Relaxed structures: amorphous BeCaO2 on GaN

The learned potential PET-MAD made the insulator by melting and quenching. DFT then relaxed each cell, the stacks only partly.

A periodic stack with two interfaces, and hydrogen caps where the channel is cut (Be34Ca34Ga120H18N120O77), relaxed in r2SCAN:
403
Lattice="9.5674 5.5237 0 -9.5674 5.5237 0 0 0 47.1015" pbc="T T T"
Ga 1.598 2.749 0.036
Ga -4.778 2.796 0.008
Ga 6.367 5.511 0.02
Ga -4.821 8.263 0.012
Ga -1.595 2.722 0.071
Ga -3.208 5.463 0.113
N 0.005 1.795 0.62
N 1.594 4.635 0.589
N 4.767 4.587 0.638
N -3.205 7.341 0.601
N -0.036 7.39 0.562
N 3.189 7.388 0.64
N 6.35 7.366 0.642
N 1.581 10.118 0.608
N -4.801 4.588 0.705
N -1.582 4.58 0.705
N -6.394 7.341 0.674
N -1.615 10.114 0.674
Ga 0.003 1.828 2.585
Ga -7.976 4.604 2.569
Ga -4.791 4.599 2.624
Ga -1.59 4.601 2.627
Ga 1.596 4.612 2.573
Ga 4.781 4.602 2.59
Ga -6.378 7.359 2.602
Ga -3.187 7.369 2.578
Ga -0.007 7.374 2.556
Ga 3.189 7.371 2.589
Ga 6.37 7.366 2.598
Ga -1.593 10.124 2.594
N 0 0 3.237
N -4.784 2.762 3.237
N -1.595 2.762 3.237
N 1.595 2.762 3.237
N 4.784 2.762 3.237
N -6.378 5.524 3.237
N -3.189 5.524 3.237
N 0 5.524 3.237
N 3.189 5.524 3.237
N 6.378 5.524 3.237
N -1.595 8.286 3.237
N 1.595 8.286 3.237
Ga 0 0 5.194
Ga -4.784 2.762 5.194
Ga -1.595 2.762 5.194
Ga 1.595 2.762 5.194
Ga 4.784 2.762 5.194
Ga -6.378 5.524 5.194
Ga -3.189 5.524 5.194
Ga 0 5.524 5.194
Ga 3.189 5.524 5.194
Ga 6.378 5.524 5.194
Ga -1.595 8.286 5.194
Ga 1.595 8.286 5.194
N -3.189 1.841 5.835
N 0 1.841 5.835
N 3.189 1.841 5.835
N -7.973 4.603 5.835
N -4.784 4.603 5.835
N -1.595 4.603 5.835
N 1.595 4.603 5.835
N 4.784 4.603 5.835
N 7.973 4.603 5.835
N -3.189 7.365 5.835
N 0 7.365 5.835
N 3.189 7.365 5.835
Ga -3.189 1.841 7.792
Ga 0 1.841 7.792
Ga 3.189 1.841 7.792
Ga -7.973 4.603 7.792
Ga -4.784 4.603 7.792
Ga -1.595 4.603 7.792
Ga 1.595 4.603 7.792
Ga 4.784 4.603 7.792
Ga 7.973 4.603 7.792
Ga -3.189 7.365 7.792
Ga 0 7.365 7.792
Ga 3.189 7.365 7.792
N 0 0 8.432
N -4.784 2.762 8.432
N -1.595 2.762 8.432
N 1.595 2.762 8.432
N 4.784 2.762 8.432
N -6.378 5.524 8.432
N -3.189 5.524 8.432
N 0 5.524 8.432
N 3.189 5.524 8.432
N 6.378 5.524 8.432
N -1.595 8.286 8.432
N 1.595 8.286 8.432
Ga 0 0 10.389
Ga -4.784 2.762 10.389
Ga -1.595 2.762 10.389
Ga 1.595 2.762 10.389
Ga 4.784 2.762 10.389
Ga -6.378 5.524 10.389
Ga -3.189 5.524 10.389
Ga 0 5.524 10.389
Ga 3.189 5.524 10.389
Ga 6.378 5.524 10.389
Ga -1.595 8.286 10.389
Ga 1.595 8.286 10.389
N -3.189 1.841 11.029
N 0 1.841 11.029
N 3.189 1.841 11.029
N -7.973 4.603 11.029
N -4.784 4.603 11.029
N -1.595 4.603 11.029
N 1.595 4.603 11.029
N 4.784 4.603 11.029
N 7.973 4.603 11.029
N -3.189 7.365 11.029
N 0 7.365 11.029
N 3.189 7.365 11.029
H -3.189 1.841 12.049
H 0 1.841 12.049
H 3.189 1.841 12.049
H -7.973 4.603 12.049
H -1.595 4.603 12.049
H 4.784 4.603 12.049
H -3.189 7.365 12.049
H 0 7.365 12.049
H 3.189 7.365 12.049
H -3.189 1.841 16.009
H 0 1.841 16.009
H 3.189 1.841 16.009
H -7.973 4.603 16.009
H -1.595 4.603 16.009
H 4.784 4.603 16.009
H -3.189 7.365 16.009
H 0 7.365 16.009
H 3.189 7.365 16.009
N -3.189 1.841 17.029
N 0 1.841 17.029
N 3.189 1.841 17.029
N -7.973 4.603 17.029
N -4.784 4.603 17.029
N -1.595 4.603 17.029
N 1.595 4.603 17.029
N 4.784 4.603 17.029
N 7.973 4.603 17.029
N -3.189 7.365 17.029
N 0 7.365 17.029
N 3.189 7.365 17.029
Ga 0 0 17.669
Ga -4.784 2.762 17.669
Ga -1.595 2.762 17.669
Ga 1.595 2.762 17.669
Ga 4.784 2.762 17.669
Ga -6.378 5.524 17.669
Ga -3.189 5.524 17.669
Ga 0 5.524 17.669
Ga 3.189 5.524 17.669
Ga 6.378 5.524 17.669
Ga -1.595 8.286 17.669
Ga 1.595 8.286 17.669
N 0 0 19.626
N -4.784 2.762 19.626
N -1.595 2.762 19.626
N 1.595 2.762 19.626
N 4.784 2.762 19.626
N -6.378 5.524 19.626
N -3.189 5.524 19.626
N 0 5.524 19.626
N 3.189 5.524 19.626
N 6.378 5.524 19.626
N -1.595 8.286 19.626
N 1.595 8.286 19.626
Ga -3.189 1.841 20.266
Ga 0 1.841 20.266
Ga 3.189 1.841 20.266
Ga -7.973 4.603 20.266
Ga -4.784 4.603 20.266
Ga -1.595 4.603 20.266
Ga 1.595 4.603 20.266
Ga 4.784 4.603 20.266
Ga 7.973 4.603 20.266
Ga -3.189 7.365 20.266
Ga 0 7.365 20.266
Ga 3.189 7.365 20.266
N -3.189 1.841 22.223
N 0 1.841 22.223
N 3.189 1.841 22.223
N -7.973 4.603 22.223
N -4.784 4.603 22.223
N -1.595 4.603 22.223
N 1.595 4.603 22.223
N 4.784 4.603 22.223
N 7.973 4.603 22.223
N -3.189 7.365 22.223
N 0 7.365 22.223
N 3.189 7.365 22.223
Ga 0 0 22.863
Ga -4.784 2.762 22.863
Ga -1.595 2.762 22.863
Ga 1.595 2.762 22.863
Ga 4.784 2.762 22.863
Ga -6.378 5.524 22.863
Ga -3.189 5.524 22.863
Ga 0 5.524 22.863
Ga 3.189 5.524 22.863
Ga 6.378 5.524 22.863
Ga -1.595 8.286 22.863
Ga 1.595 8.286 22.863
N 0 0 24.82
N -4.784 2.762 24.82
N -1.595 2.762 24.82
N 1.595 2.762 24.82
N 4.784 2.762 24.82
N -6.378 5.524 24.82
N -3.189 5.524 24.82
N 0 5.524 24.82
N 3.189 5.524 24.82
N 6.378 5.524 24.82
N -1.595 8.286 24.82
N 1.595 8.286 24.82
Ga 4.784 4.611 25.412
Ga -3.178 7.371 25.419
Ga -3.195 1.847 25.462
Ga 0.006 1.837 25.469
Ga 3.177 1.837 25.488
Ga -7.97 4.611 25.485
Ga -4.789 4.608 25.451
Ga -1.59 4.601 25.489
Ga 1.59 4.593 25.502
Ga 0.005 7.364 25.507
Ga 3.198 7.367 25.47
Ga -1.591 10.125 25.479
N 4.787 4.62 27.313
N -3.151 7.396 27.327
N 0.007 1.824 27.402
N -3.202 1.859 27.414
N -7.95 4.634 27.439
N -4.778 4.639 27.378
N 7.976 4.607 27.435
N 3.237 7.373 27.415
N 3.181 1.841 27.472
N -1.593 4.592 27.479
N 1.588 4.571 27.47
N 0.033 7.369 27.492
Ga 4.814 2.789 27.897
Ga -1.581 2.712 28.023
Ga 3.21 5.519 28.011
Ga 6.35 5.517 27.99
Ga -3.194 5.588 27.97
Ga -4.763 2.823 28.073
Ga -6.349 5.526 28.116
Ga -1.591 8.293 28.096
Ga 1.661 8.311 28.064
Ga 0.005 11.037 28.105
Ga 1.561 2.716 28.169
Ga 0.014 5.511 28.164
O 5.044 2.971 29.71
O 3.414 5.302 29.812
O 6.145 5.637 29.846
O -3.372 5.893 29.802
O -0.07 0.083 29.938
O -1.585 2.363 29.893
O -4.735 3.235 29.929
O -1.777 8.213 29.941
O 1.983 8.443 29.866
O 1.352 2.428 30.031
O -6.101 5.354 30.017
O -0.008 5.417 30.006
Be 4.657 4.435 30.326
Be -3.231 7.628 30.319
Be -6.332 3.708 30.422
Be 6.816 6.945 30.424
Be -0.059 1.6 30.501
Be -4.493 4.928 30.46
Ca -1.791 4.459 31.022
Ca 0.345 7.437 31.092
Ca 1.727 4.458 31.17
Ca 7.857 4.615 31.342
Ca -5.992 7.453 31.268
Ca 4.095 6.922 31.473
O 4.289 4.191 31.843
Ca -8.15 5.167 31.833
O 6.676 6.875 31.928
O -3.555 7.724 31.907
O -4.006 5.009 32.029
O 3.204 9.118 32
O -0.21 1.312 32.14
Be -3.215 6.338 32.486
O 0.001 9.141 32.51
O 1.733 6.225 32.599
Be -1.663 1.939 32.772
Be 5.359 3.427 32.788
O -1.041 3.45 32.877
Be -5.403 4.6 32.87
O -6.217 6.048 33.042
Be 0.291 2.469 33.182
O 1.762 3.09 33.188
O -1.887 6.144 33.2
Be 6.122 6.17 33.358
O 6.413 4.512 33.503
O 4.612 6.555 33.598
Ca 3.276 4.812 33.915
Ca 2.383 8.091 33.898
Ca -1.414 8.303 34.009
O 4.635 2.809 34.125
Be -6.052 7.149 34.117
O -5.047 3.796 34.245
Ca 0.086 5.27 34.221
O -2.371 1.534 34.281
Ca -2.814 4.191 34.273
O 0.179 2.004 34.802
Be 1.644 2.696 34.864
Be 5.851 3.998 34.995
Be -1.167 1.35 35.235
O 0.022 7.319 35.438
O 2.705 1.651 35.453
Be -5.45 4.638 35.467
O 1.65 4.126 35.659
O 2.548 6.619 35.73
Ca 4.997 7.205 35.664
O -2.723 8.648 35.828
O -1.366 4.531 35.904
O -6.8 4.061 36.053
O 4.898 4.846 36.074
O -4.35 5.558 36.074
Be 1.239 7.362 36.322
Be 2.431 5.202 36.434
Ca -4.876 7.731 36.464
Ca -1.959 6.527 36.584
O -1.168 0.91 36.691
Ca -8.161 5.729 36.771
Ca -0.154 3.09 36.924
Be 2.961 8.505 37.172
Ca 7.407 4.622 37.573
Be 4.43 5.02 37.593
O 1.577 7.956 37.725
O 4.353 8.275 37.802
O 2.912 5.05 37.886
Ca -4.521 4.975 38.255
O -3.554 7.396 38.351
O 0.853 1.806 38.708
O 5.441 5.107 38.743
O -6.699 5.598 38.683
O -1.074 6.393 38.691
O -0.193 10.333 38.931
Be -0.297 0.798 39.135
Ca 1.287 6.097 39.105
Be 2.341 1.429 39.184
Be -2.241 7.322 39.162
Be -1.464 5.199 39.62
Ca 1.719 9.349 39.551
Ca 4.701 7.072 39.744
O -2.886 4.724 39.758
Ca 5.087 3.213 39.957
O 2.998 2.343 40.207
O -1.186 1.251 40.324
O -2.125 8.256 40.395
O 2.491 7.365 40.523
O -0.264 4.842 40.576
Ca 0.615 2.648 40.977
Ca -0.915 10.114 41.257
Be -2.06 1.858 41.421
O 5.97 7.477 41.616
Be -2.551 7.529 41.667
Be 1.565 7.491 41.731
Be -0.373 5.781 41.796
Ca -3.058 4.277 41.863
O 0.887 8.827 42.139
Ca -6.059 6.961 42.163
O -3.907 7.961 42.247
O -1.715 6.401 42.402
O 1.348 0.911 42.498
O -1.329 2.728 42.526
O 0.945 6.232 42.478
O 7.554 5.001 43.142
O -4.763 5.02 43.175
O 3.155 3.454 43.273
Ca 5.312 4.276 43.681
Ca -7.765 4.65 43.802
Ca -3.12 1.812 43.938
Ca -0.173 7.607 43.954
Ca 0.027 1.734 44.076
Ca 1.667 4.894 44.109
Ca -3.439 6.847 44.167
Be -4.942 4.529 44.648
Be 3.162 2.814 44.657
Be 7.851 4.725 44.669
Be 3.237 7.475 45.119
Be -1.666 4.47 45.205
O -0.406 5.428 45.237
O 3.346 5.923 45.232
O 1.805 8.115 45.184
O 4.555 8.384 45.175
O -1.861 8.533 45.157
O -0.183 10.776 45.2
O 4.586 2.697 45.274
O 1.75 2.804 45.305
O -1.563 2.929 45.331
O -6.134 5.353 45.298
O 6.531 5.511 45.319
O -3.144 5.023 45.384
Ga -1.66 8.326 47.006
Ga -0.034 10.985 47.045
Ga -6.372 5.512 47.089
Ga -0.039 5.532 47.096
Ga 3.225 5.55 47.082
Ga 1.584 8.294 47.064

A periodic stack with two interfaces, and hydrogen caps where the channel is cut (Be34Ca34Ga120H18N120O77), relaxed in r2SCAN:
403
Lattice="9.5674 5.5237 0 -9.5674 5.5237 0 0 0 50.1101" pbc="T T T"
Ga 3.188 5.485 0.01
Ga -1.504 8.286 0.05
Ga 9.537 5.537 0.06
Ga 1.549 8.258 0.067
Ga 4.761 8.276 0.104
N -0.003 1.873 0.619
N -4.788 4.6 0.628
N -1.604 4.604 0.61
N 1.61 4.581 0.634
N 4.804 4.589 0.586
N -6.327 7.332 0.565
N -3.126 7.344 0.614
N 6.36 7.357 0.635
N 1.571 10.111 0.632
N 7.954 4.6 0.677
N 0.027 7.317 0.725
N 3.168 7.337 0.671
Ga -6.369 7.362 2.548
Ga -3.184 1.839 2.588
Ga -0.002 1.855 2.571
Ga -4.781 4.612 2.583
Ga -1.597 4.606 2.559
Ga 1.592 4.602 2.58
Ga 4.789 4.6 2.565
Ga 7.967 4.602 2.606
Ga -3.18 7.359 2.567
Ga 0.002 7.354 2.626
Ga 3.182 7.358 2.613
Ga 1.593 10.126 2.592
N 0 0 3.237
N -4.784 2.762 3.237
N -1.595 2.762 3.237
N 1.595 2.762 3.237
N 4.784 2.762 3.237
N -6.378 5.524 3.237
N -3.189 5.524 3.237
N 0 5.524 3.237
N 3.189 5.524 3.237
N 6.378 5.524 3.237
N -1.595 8.286 3.237
N 1.595 8.286 3.237
Ga 0 0 5.194
Ga -4.784 2.762 5.194
Ga -1.595 2.762 5.194
Ga 1.595 2.762 5.194
Ga 4.784 2.762 5.194
Ga -6.378 5.524 5.194
Ga -3.189 5.524 5.194
Ga 0 5.524 5.194
Ga 3.189 5.524 5.194
Ga 6.378 5.524 5.194
Ga -1.595 8.286 5.194
Ga 1.595 8.286 5.194
N -3.189 1.841 5.835
N 0 1.841 5.835
N 3.189 1.841 5.835
N -7.973 4.603 5.835
N -4.784 4.603 5.835
N -1.595 4.603 5.835
N 1.595 4.603 5.835
N 4.784 4.603 5.835
N 7.973 4.603 5.835
N -3.189 7.365 5.835
N 0 7.365 5.835
N 3.189 7.365 5.835
Ga -3.189 1.841 7.792
Ga 0 1.841 7.792
Ga 3.189 1.841 7.792
Ga -7.973 4.603 7.792
Ga -4.784 4.603 7.792
Ga -1.595 4.603 7.792
Ga 1.595 4.603 7.792
Ga 4.784 4.603 7.792
Ga 7.973 4.603 7.792
Ga -3.189 7.365 7.792
Ga 0 7.365 7.792
Ga 3.189 7.365 7.792
N 0 0 8.432
N -4.784 2.762 8.432
N -1.595 2.762 8.432
N 1.595 2.762 8.432
N 4.784 2.762 8.432
N -6.378 5.524 8.432
N -3.189 5.524 8.432
N 0 5.524 8.432
N 3.189 5.524 8.432
N 6.378 5.524 8.432
N -1.595 8.286 8.432
N 1.595 8.286 8.432
Ga 0 0 10.389
Ga -4.784 2.762 10.389
Ga -1.595 2.762 10.389
Ga 1.595 2.762 10.389
Ga 4.784 2.762 10.389
Ga -6.378 5.524 10.389
Ga -3.189 5.524 10.389
Ga 0 5.524 10.389
Ga 3.189 5.524 10.389
Ga 6.378 5.524 10.389
Ga -1.595 8.286 10.389
Ga 1.595 8.286 10.389
N -3.189 1.841 11.029
N 0 1.841 11.029
N 3.189 1.841 11.029
N -7.973 4.603 11.029
N -4.784 4.603 11.029
N -1.595 4.603 11.029
N 1.595 4.603 11.029
N 4.784 4.603 11.029
N 7.973 4.603 11.029
N -3.189 7.365 11.029
N 0 7.365 11.029
N 3.189 7.365 11.029
H -3.189 1.841 12.049
H 0 1.841 12.049
H 3.189 1.841 12.049
H -7.973 4.603 12.049
H -1.595 4.603 12.049
H 4.784 4.603 12.049
H -3.189 7.365 12.049
H 0 7.365 12.049
H 3.189 7.365 12.049
H -3.189 1.841 16.009
H 0 1.841 16.009
H 3.189 1.841 16.009
H -7.973 4.603 16.009
H -1.595 4.603 16.009
H 4.784 4.603 16.009
H -3.189 7.365 16.009
H 0 7.365 16.009
H 3.189 7.365 16.009
N -3.189 1.841 17.029
N 0 1.841 17.029
N 3.189 1.841 17.029
N -7.973 4.603 17.029
N -4.784 4.603 17.029
N -1.595 4.603 17.029
N 1.595 4.603 17.029
N 4.784 4.603 17.029
N 7.973 4.603 17.029
N -3.189 7.365 17.029
N 0 7.365 17.029
N 3.189 7.365 17.029
Ga 0 0 17.669
Ga -4.784 2.762 17.669
Ga -1.595 2.762 17.669
Ga 1.595 2.762 17.669
Ga 4.784 2.762 17.669
Ga -6.378 5.524 17.669
Ga -3.189 5.524 17.669
Ga 0 5.524 17.669
Ga 3.189 5.524 17.669
Ga 6.378 5.524 17.669
Ga -1.595 8.286 17.669
Ga 1.595 8.286 17.669
N 0 0 19.626
N -4.784 2.762 19.626
N -1.595 2.762 19.626
N 1.595 2.762 19.626
N 4.784 2.762 19.626
N -6.378 5.524 19.626
N -3.189 5.524 19.626
N 0 5.524 19.626
N 3.189 5.524 19.626
N 6.378 5.524 19.626
N -1.595 8.286 19.626
N 1.595 8.286 19.626
Ga -3.189 1.841 20.266
Ga 0 1.841 20.266
Ga 3.189 1.841 20.266
Ga -7.973 4.603 20.266
Ga -4.784 4.603 20.266
Ga -1.595 4.603 20.266
Ga 1.595 4.603 20.266
Ga 4.784 4.603 20.266
Ga 7.973 4.603 20.266
Ga -3.189 7.365 20.266
Ga 0 7.365 20.266
Ga 3.189 7.365 20.266
N -3.189 1.841 22.223
N 0 1.841 22.223
N 3.189 1.841 22.223
N -7.973 4.603 22.223
N -4.784 4.603 22.223
N -1.595 4.603 22.223
N 1.595 4.603 22.223
N 4.784 4.603 22.223
N 7.973 4.603 22.223
N -3.189 7.365 22.223
N 0 7.365 22.223
N 3.189 7.365 22.223
Ga 0 0 22.863
Ga -4.784 2.762 22.863
Ga -1.595 2.762 22.863
Ga 1.595 2.762 22.863
Ga 4.784 2.762 22.863
Ga -6.378 5.524 22.863
Ga -3.189 5.524 22.863
Ga 0 5.524 22.863
Ga 3.189 5.524 22.863
Ga 6.378 5.524 22.863
Ga -1.595 8.286 22.863
Ga 1.595 8.286 22.863
N 0 0 24.82
N -4.784 2.762 24.82
N -1.595 2.762 24.82
N 1.595 2.762 24.82
N 4.784 2.762 24.82
N -6.378 5.524 24.82
N -3.189 5.524 24.82
N 0 5.524 24.82
N 3.189 5.524 24.82
N 6.378 5.524 24.82
N -1.595 8.286 24.82
N 1.595 8.286 24.82
Ga -0.005 1.846 25.43
Ga -7.969 4.6 25.441
Ga 7.959 4.609 25.431
Ga -3.19 1.841 25.463
Ga 3.194 1.846 25.477
Ga -4.796 4.604 25.499
Ga -1.592 4.612 25.477
Ga 1.601 4.615 25.495
Ga 4.779 4.607 25.475
Ga -3.194 7.361 25.492
Ga -0.002 7.357 25.478
Ga 3.204 7.368 25.465
N -3.184 1.856 27.407
N -0.012 1.854 27.361
N 3.191 1.878 27.443
N -1.589 4.627 27.435
N 4.765 4.628 27.424
N 7.915 4.635 27.359
N 3.243 7.396 27.399
N 1.571 10.117 27.37
N -4.843 4.633 27.481
N 1.624 4.639 27.5
N -0.012 7.347 27.451
N -3.196 7.358 27.473
Ga 9.533 5.515 27.921
Ga -1.602 2.762 28.012
Ga 1.571 2.757 28.018
Ga -1.597 8.342 28.02
Ga 1.618 8.282 28.006
Ga -4.754 2.791 28.129
Ga 4.79 2.8 28.108
Ga -3.217 5.5 28.104
Ga 0.008 5.521 28.145
Ga -6.475 5.561 28.102
Ga 3.235 5.604 28.12
Ga 6.348 5.552 28.062
O 9.48 5.495 29.754
O 1.755 8.08 29.792
O -1.578 8.635 29.832
O 1.165 2.652 29.879
O -1.536 2.971 29.891
O 6.097 5.57 29.946
O -6.915 5.816 29.897
O -4.335 2.684 29.951
O 4.835 3.021 29.951
O -3.247 5.263 29.963
O 3.367 5.924 30.024
O 0.038 5.163 30.085
Be -0.11 3.588 30.158
Be 1.145 1 30.371
Be -3.047 3.705 30.525
Be -1.013 9.925 30.457
Be 5.639 4.206 30.597
Be 4.896 6.724 30.571
Be 2.161 6.844 30.584
Ca -1.768 6.721 30.958
Ca 2.882 3.782 31.195
Ca -5.101 5.979 31.28
Ca 1.853 9.649 31.315
Ca -1.98 1.338 31.533
O 0.906 0.81 31.883
Be 0.53 5.435 31.886
O 1.475 6.678 31.938
O -1.246 10.212 31.917
O -2.795 3.577 32.099
O 5.317 4.219 32.158
O 5.095 6.757 32.155
O 1.075 4.09 32.546
Be -4.452 8.256 32.538
O 3.698 2.184 32.68
O -3.294 7.249 32.666
O -0.888 5.64 32.802
Be -0.032 10.881 32.784
O -5.991 4.55 32.854
Be 5.067 5.512 33.03
Be -1.999 4.375 33.202
O 0.89 9.672 33.348
Ca 1.416 2.043 33.569
Ca -4.507 2.997 33.585
Be -2.164 6.586 33.719
O -0.883 0.795 33.828
Be 0.166 4.533 33.845
Be -7.22 4.434 33.912
Ca 0.802 7.484 34.014
Ca -2.144 9.768 33.993
O -0.954 3.438 34.174
O -2.927 5.211 34.252
Be -1.481 2.006 34.509
Ca -4.905 6.36 34.508
O 5.163 5.416 34.558
O -1.434 7.694 34.555
O -7.202 5.768 34.949
O 0.85 5.232 35.076
O 2.666 8.817 35.135
O -2.719 1.96 35.45
O 3.527 2.346 35.785
Be 6.062 5.93 35.825
Be -7.027 4.6 35.948
Be 2.302 1.415 36.021
Ca -1.993 4.405 36.125
Ca 3.204 4.65 36.064
O 7.108 4.79 36.37
Be 0.603 5.73 36.538
Ca -1.854 8.057 36.711
O 1.087 1.803 36.785
Be -3.35 2.336 36.925
O -4.215 3.719 37.038
O -3.822 6.916 36.956
Be -5.016 7.883 37.009
O 5.223 6.569 37.123
Ca 3.358 7.894 37.143
O 1.901 6.197 37.229
O -0.753 5.95 37.292
Ca -0.755 0.667 37.386
O -6.612 4.901 37.374
Be -5.065 4.837 37.787
O -2.062 2.573 38.002
O 4.09 3.442 38.003
O 0.328 9.593 38.133
Ca 5.763 4.869 38.536
Ca 2.101 2.219 38.732
Be -7.743 4.499 38.68
Ca 0.687 7.372 38.771
Ca -2.713 6.157 38.958
O -1.575 8.121 39.12
Be -0.935 9.51 39.081
Be -1.247 3.175 39.21
O -4.662 5.136 39.231
O 2.585 8.616 39.27
Ca -3.954 2.84 39.482
O 8.021 5.303 39.587
O 0.152 2.808 39.71
O -7.759 5.709 39.793
O -2.099 4.109 40.19
O 5.643 6.235 40.354
Ca -6.112 4.575 40.732
Be 7.091 5.868 40.716
Ca 0.127 0.987 41.108
Be -2.812 4.169 41.623
Ca -0.078 4.16 41.684
O -4.263 3.562 41.805
O 7.62 6.263 42.095
Ca 5.492 6.882 42.582
O -2.017 4.683 42.8
O 0.522 2.321 42.9
O 0.975 4.905 43.425
Be 0.81 3.47 43.974
Ca -1.252 1.552 44.201
Ca -3.778 4.261 44.189
O -3.422 2.1 44.583
Ca -0.722 5.635 44.702
O 0.081 3.364 45.365
O -2.814 5.754 45.611
O 3.399 3.571 45.942
O 8.314 5.791 46.117
O -0.075 7.339 46.195
O -4.748 4.207 46.337
Ca 1.647 4.632 46.801
Be -3.573 5.116 46.764
Ca -3.46 2.188 46.905
Ca 0.455 9.475 46.961
Ca 4.853 4.621 47.07
Ca -2.449 7.365 47.13
Ca -0.07 2.103 47.208
Ca -6.115 7.304 47.18
Be 7.971 5.586 47.603
Be -5.508 4.156 47.669
Be 0.172 7.113 47.759
O -1.838 2.775 48.23
O 1.748 2.796 48.241
O -6.472 5.22 48.194
O -3.389 5.573 48.203
O 6.552 5.626 48.2
O 3.271 5.79 48.226
Be 3.049 7.31 48.237
O -4.405 8.3 48.206
O 0.111 5.65 48.268
O 1.645 7.951 48.28
O 4.306 8.255 48.343
O 9.339 5.586 48.355
O -0.958 8.282 48.397
Ga -1.63 2.782 50.035
Ga -3.188 5.505 50.027
Ga -4.689 8.259 50.038
Ga 1.626 2.754 50.07
Ga -6.403 5.471 50.051
Ga 0.006 5.501 50.075
Ga 6.404 5.528 50.075
